Relaxed structures: Pnma YScO3(100) on P4mm BaTiO3(110)

1 cell of YScO3(100) on 2 of BaTiO3(110), with [001] along [1-10]; the film is strained by +3.8% and +2.4% in the plane and −2.0% along its normal. The learned potential PET-MAD placed the film on the substrate, for up to three pairs of terminations. DFT then relaxed up to 6 Å on each side of the interface, with the rest of the substrate held and the rest of the film rigid, and the same atoms of each slab alone.

The interface (14 Ba, 84 O, 14 Sc, 14 Ti and 14 Y atoms), relaxed in r2SCAN+rVV10:
140
Lattice="0 5.6231 0 -8.0758 0 0 0 0 51.84" pbc="T T F"
O -6.103 1.396 6.758
O -2.065 1.396 6.758
Ba -4.04 5.618 7.779
Ba -0.002 5.618 7.779
O -4.111 2.929 7.94
O -0.073 2.929 7.94
Ti -6.017 2.592 8.021
Ti -1.979 2.592 8.021
O -6.12 4.353 9.264
O -2.082 4.353 9.264
O -6.091 1.456 9.428
O -2.053 1.456 9.428
Ti -5.972 5.542 10.734
Ti -1.935 5.542 10.734
O -4.129 5.612 10.732
O -0.091 5.612 10.732
Ba -8.06 2.79 10.778
Ba -4.022 2.79 10.778
O -6.101 1.406 12.16
O -2.063 1.406 12.16
O -6.101 4.217 12.16
O -2.063 4.217 12.16
Ba -8.063 0 13.566
Ba -4.025 0 13.566
Ti -5.989 2.812 13.566
O -4.123 2.812 13.566
Ti -1.951 2.812 13.566
O -0.085 2.812 13.566
O -6.101 1.406 14.972
O -2.063 1.406 14.972
O -6.101 4.217 14.972
O -2.063 4.217 14.972
Ti -5.989 0 16.377
O -4.123 0 16.377
Ti -1.951 0 16.377
O -0.085 0 16.377
Ba -8.063 2.812 16.377
Ba -4.025 2.812 16.377
O -6.101 1.406 17.783
O -2.063 1.406 17.783
O -6.101 4.217 17.783
O -2.063 4.217 17.783
Ba -8.063 0 19.189
Ba -4.025 0 19.189
Ti -5.989 2.812 19.189
O -4.123 2.812 19.189
Ti -1.951 2.812 19.189
O -0.085 2.812 19.189
O -6.106 1.397 20.584
O -2.066 1.417 20.581
O -6.1 4.206 20.604
O -2.071 4.224 20.601
Ti -5.971 0.017 21.994
O -4.125 0.023 21.992
Ba -8.061 2.82 22.011
Ba -4.023 2.816 21.997
Ti -1.953 5.615 21.994
O -0.094 5.61 21.986
O -6.125 1.404 23.364
O -2.031 1.45 23.373
O -2.109 4.273 23.427
O -6.052 4.222 23.454
Ba -8.072 5.619 24.704
O -4.101 2.656 24.83
Ti -5.948 2.788 24.844
Ti -2 2.768 24.848
Ba -4.029 5.596 24.811
O -0.106 3.04 24.925
O -6.426 1.433 26.069
O -1.748 1.376 26.06
O -5.808 3.991 26.414
O -2.366 3.957 26.422
Y -0.009 2.808 27.309
O -4.068 0.743 27.483
Sc -6.036 0.095 27.628
Sc -2.09 0.075 27.637
Y -4.06 2.938 27.782
O -0.032 5.019 27.816
O -6.681 1.738 28.735
O -1.44 1.735 28.727
O -5.521 4.542 29.243
O -2.627 4.53 29.244
O -4.061 2.163 30.008
Y -0.019 0.203 30.061
Sc -6.069 2.875 30.367
Sc -2.052 2.872 30.362
Y -4.069 5.585 30.636
O -0.023 3.62 30.659
O -6.64 1.183 31.464
O -1.479 1.183 31.464
O -5.512 3.996 32.049
O -2.59 3.996 32.053
O -4.066 0.809 32.823
Y -0.032 2.79 32.838
Sc -6.082 0.081 33.146
Sc -2.042 0.082 33.146
Y -4.053 2.995 33.45
O -0.022 4.981 33.468
O -6.648 1.789 34.24
O -1.496 1.793 34.236
O -5.534 4.604 34.855
O -2.61 4.604 34.852
Y -0.016 0.187 35.642
O -4.059 2.171 35.623
Sc -6.08 2.895 35.945
Sc -2.041 2.896 35.945
O -0.027 3.622 36.267
Y -4.07 5.602 36.252
O -6.628 1.184 37.037
O -1.473 1.188 37.043
O -5.512 3.996 37.65
O -2.59 3.996 37.655
O -4.066 0.809 38.424
Y -0.032 2.79 38.44
Sc -6.082 0.081 38.747
Sc -2.042 0.082 38.747
Y -4.053 2.995 39.051
O -0.022 4.981 39.069
O -6.648 1.789 39.841
O -1.496 1.793 39.837
O -5.512 4.566 40.406
O -2.611 4.565 40.405
Y -0.024 0.179 41.214
O -4.065 2.197 41.344
Sc -6.104 2.924 41.546
Sc -2.022 2.924 41.552
O -0.026 3.613 41.914
Y -4.062 5.532 41.878
O -6.591 1.132 42.532
O -1.538 1.129 42.528
O -5.515 4.104 43.206
O -2.613 4.104 43.206
O -4.062 0.643 44.086
Y -0.022 3.011 44.188
Sc -6.2 0.298 44.273
Sc -1.923 0.298 44.272
Y -4.063 2.776 44.359
O -0.023 5.136 44.642
O -6.228 2.134 45.083
O -1.893 2.134 45.079

The strained slab of Pnma YScO3(100) alone (42 O, 14 Sc and 14 Y atoms), relaxed in r2SCAN+rVV10:
70
Lattice="0 5.6231 0 -8.0758 0 0 0 0 32" pbc="T T F"
O -5.925 3.671 6.878
O -2.189 3.67 6.871
O -4.059 0.669 7.307
Y -0.021 3.03 7.601
Sc -5.955 5.506 7.681
Sc -2.163 5.504 7.679
Y -4.055 2.794 7.769
O -0.022 5.168 7.851
O -6.64 1.685 8.738
O -1.482 1.683 8.736
O -5.575 4.665 9.423
O -2.56 4.654 9.414
O -4.061 2.172 10.034
Y -0.019 0.258 10.065
Sc -6.055 2.869 10.397
Sc -2.065 2.867 10.394
O -0.023 3.595 10.566
Y -4.061 5.611 10.744
O -6.651 1.231 11.54
O -1.474 1.228 11.537
O -5.511 4 12.105
O -2.589 3.999 12.109
O -4.065 0.812 12.879
Y -0.031 2.793 12.894
Sc -6.08 0.084 13.202
Sc -2.041 0.085 13.201
Y -4.052 2.998 13.506
O -0.021 4.984 13.523
O -6.647 1.792 14.296
O -1.495 1.797 14.292
O -5.532 4.608 14.911
O -2.609 4.607 14.908
Y -0.015 0.19 15.697
O -4.058 2.175 15.679
Sc -6.079 2.898 16.001
Sc -2.04 2.899 16
O -0.026 3.625 16.323
Y -4.069 5.605 16.308
O -6.627 1.187 17.093
O -1.472 1.191 17.099
O -5.511 4 17.706
O -2.589 3.999 17.711
O -4.065 0.812 18.48
Y -0.031 2.793 18.495
Sc -6.08 0.084 18.803
Sc -2.041 0.085 18.803
Y -4.052 2.998 19.107
O -0.021 4.984 19.125
O -6.647 1.792 19.897
O -1.495 1.797 19.893
O -5.511 4.569 20.462
O -2.61 4.568 20.461
Y -0.022 0.183 21.269
O -4.064 2.2 21.4
Sc -6.103 2.927 21.602
Sc -2.021 2.927 21.608
Y -4.061 5.535 21.934
O -0.025 3.617 21.97
O -6.59 1.135 22.588
O -1.537 1.132 22.584
O -5.514 4.108 23.262
O -2.612 4.107 23.262
O -4.061 0.646 24.142
Y -0.021 3.015 24.244
Sc -6.199 0.302 24.329
Sc -1.922 0.302 24.328
Y -4.062 2.779 24.415
O -0.022 5.139 24.697
O -6.227 2.137 25.139
O -1.892 2.137 25.135
